Relaxed structures: TaNb2

In TaNb2, every Ta atom was replaced by Ti, V or Hf. Each began in the structure of TaNb2, and the atoms and the lattice relaxed within its symmetry.

TaNb2 (Cmmm), relaxed in MS1 (VASP):
{"group": "Cmmm", "cell": {"a": 4.653, "b": 13.931, "c": 3.286}, "sites": [["Nb", "2a", 0, 0, 0], ["Nb", "2c", 0, 0.5, 0.5], ["Nb", "4j", 0, 0.1657, 0.5], ["Ta", "4i", 0, 0.3313, 0]]}

TaNb2 (Cmmm), relaxed in HSE06 (our DFT code):
{"group": "Cmmm", "cell": {"a": 4.642, "b": 14.005, "c": 3.309}, "sites": [["Nb", "2a", 0, 0, 0], ["Nb", "2c", 0, 0.5, 0.5], ["Nb", "4j", 0, 0.1635, 0.5], ["Ta", "4i", 0, 0.3289, 0]]}

TiNb2 (Cmmm), relaxed in r2SCAN (our DFT code):
{"group": "Cmmm", "cell": {"a": 4.628, "b": 14.014, "c": 3.269}, "sites": [["Nb", "2a", 0, 0, 0], ["Nb", "2c", 0, 0.5, 0.5], ["Nb", "4j", 0, 0.1605, 0.5], ["Ti", "4i", 0, 0.3258, 0]]}

TiNb2 (Cmmm), relaxed in PBEsol (our DFT code):
{"group": "Cmmm", "cell": {"a": 4.555, "b": 13.889, "c": 3.244}, "sites": [["Nb", "2a", 0, 0, 0], ["Nb", "2c", 0, 0.5, 0.5], ["Nb", "4j", 0, 0.1629, 0.5], ["Ti", "4i", 0, 0.3268, 0]]}

TiNb2 (Cmmm), relaxed in MS1 (VASP):
{"group": "Cmmm", "cell": {"a": 4.62, "b": 13.988, "c": 3.261}, "sites": [["Nb", "2a", 0, 0, 0], ["Nb", "2c", 0, 0.5, 0.5], ["Nb", "4j", 0, 0.1603, 0.5], ["Ti", "4i", 0, 0.3269, 0]]}

TiNb2 (Cmmm), relaxed in HSE06 (our DFT code):
{"group": "Cmmm", "cell": {"a": 4.612, "b": 14.005, "c": 3.266}, "sites": [["Nb", "2a", 0, 0, 0], ["Nb", "2c", 0, 0.5, 0.5], ["Nb", "4j", 0, 0.1582, 0.5], ["Ti", "4i", 0, 0.3239, 0]]}

VNb2 (Cmmm), relaxed in PBEsol (our DFT code):
{"group": "Cmmm", "cell": {"a": 4.534, "b": 13.364, "c": 3.183}, "sites": [["Nb", "2a", 0, 0, 0], ["Nb", "2c", 0, 0.5, 0.5], ["Nb", "4j", 0, 0.1717, 0.5], ["V", "4i", 0, 0.329, 0]]}

VNb2 (Cmmm), relaxed in MS1 (VASP):
{"group": "Cmmm", "cell": {"a": 4.651, "b": 13.109, "c": 3.223}, "sites": [["Nb", "2a", 0, 0, 0], ["Nb", "2c", 0, 0.5, 0.5], ["Nb", "4j", 0, 0.1724, 0.5], ["V", "4i", 0, 0.3312, 0]]}

VNb2 (Cmmm), relaxed in HSE06 (our DFT code):
{"group": "Cmmm", "cell": {"a": 4.526, "b": 13.586, "c": 3.185}, "sites": [["Nb", "2a", 0, 0, 0], ["Nb", "2c", 0, 0.5, 0.5], ["Nb", "4j", 0, 0.173, 0.5], ["V", "4i", 0, 0.3271, 0]]}

HfNb2 (Cmmm), relaxed in PBEsol (our DFT code):
{"group": "Cmmm", "cell": {"a": 4.764, "b": 14.308, "c": 3.308}, "sites": [["Hf", "4i", 0, 0.3288, 0], ["Nb", "2a", 0, 0, 0], ["Nb", "2c", 0, 0.5, 0.5], ["Nb", "4j", 0, 0.1512, 0.5]]}

HfNb2 (Cmmm), relaxed in MS1 (VASP):
{"group": "Cmmm", "cell": {"a": 4.772, "b": 14.394, "c": 3.326}, "sites": [["Hf", "4i", 0, 0.3287, 0], ["Nb", "2a", 0, 0, 0], ["Nb", "2c", 0, 0.5, 0.5], ["Nb", "4j", 0, 0.151, 0.5]]}

HfNb2 (Cmmm), relaxed in HSE06 (our DFT code):
{"group": "Cmmm", "cell": {"a": 4.827, "b": 14.483, "c": 3.339}, "sites": [["Hf", "4i", 0, 0.3271, 0], ["Nb", "2a", 0, 0, 0], ["Nb", "2c", 0, 0.5, 0.5], ["Nb", "4j", 0, 0.1465, 0.5]]}

HfNb2 (Cmmm), held on the lattice of TaNb2, relaxed in r2SCAN (our DFT code):
{"group": "Cmmm", "cell": {"a": 4.673, "b": 14.014, "c": 3.306}, "sites": [["Hf", "4i", 0, 0.3283, 0], ["Nb", "2a", 0, 0, 0], ["Nb", "2c", 0, 0.5, 0.5], ["Nb", "4j", 0, 0.152, 0.5]]}

HfNb2 (Cmmm), held on the lattice of TaNb2, relaxed in PBEsol (our DFT code):
{"group": "Cmmm", "cell": {"a": 4.636, "b": 13.888, "c": 3.275}, "sites": [["Hf", "4i", 0, 0.3294, 0], ["Nb", "2a", 0, 0, 0], ["Nb", "2c", 0, 0.5, 0.5], ["Nb", "4j", 0, 0.154, 0.5]]}

HfNb2 (Cmmm), held on the lattice of TaNb2, relaxed in MS1 (VASP):
{"group": "Cmmm", "cell": {"a": 4.653, "b": 13.929, "c": 3.287}, "sites": [["Hf", "4i", 0, 0.3293, 0], ["Nb", "2a", 0, 0, 0], ["Nb", "2c", 0, 0.5, 0.5], ["Nb", "4j", 0, 0.154, 0.5]]}

HfNb2 (Cmmm), held on the lattice of TaNb2, relaxed in HSE06 (our DFT code):
{"group": "Cmmm", "cell": {"a": 4.642, "b": 14.008, "c": 3.308}, "sites": [["Hf", "4i", 0, 0.3274, 0], ["Nb", "2a", 0, 0, 0], ["Nb", "2c", 0, 0.5, 0.5], ["Nb", "4j", 0, 0.1487, 0.5]]}
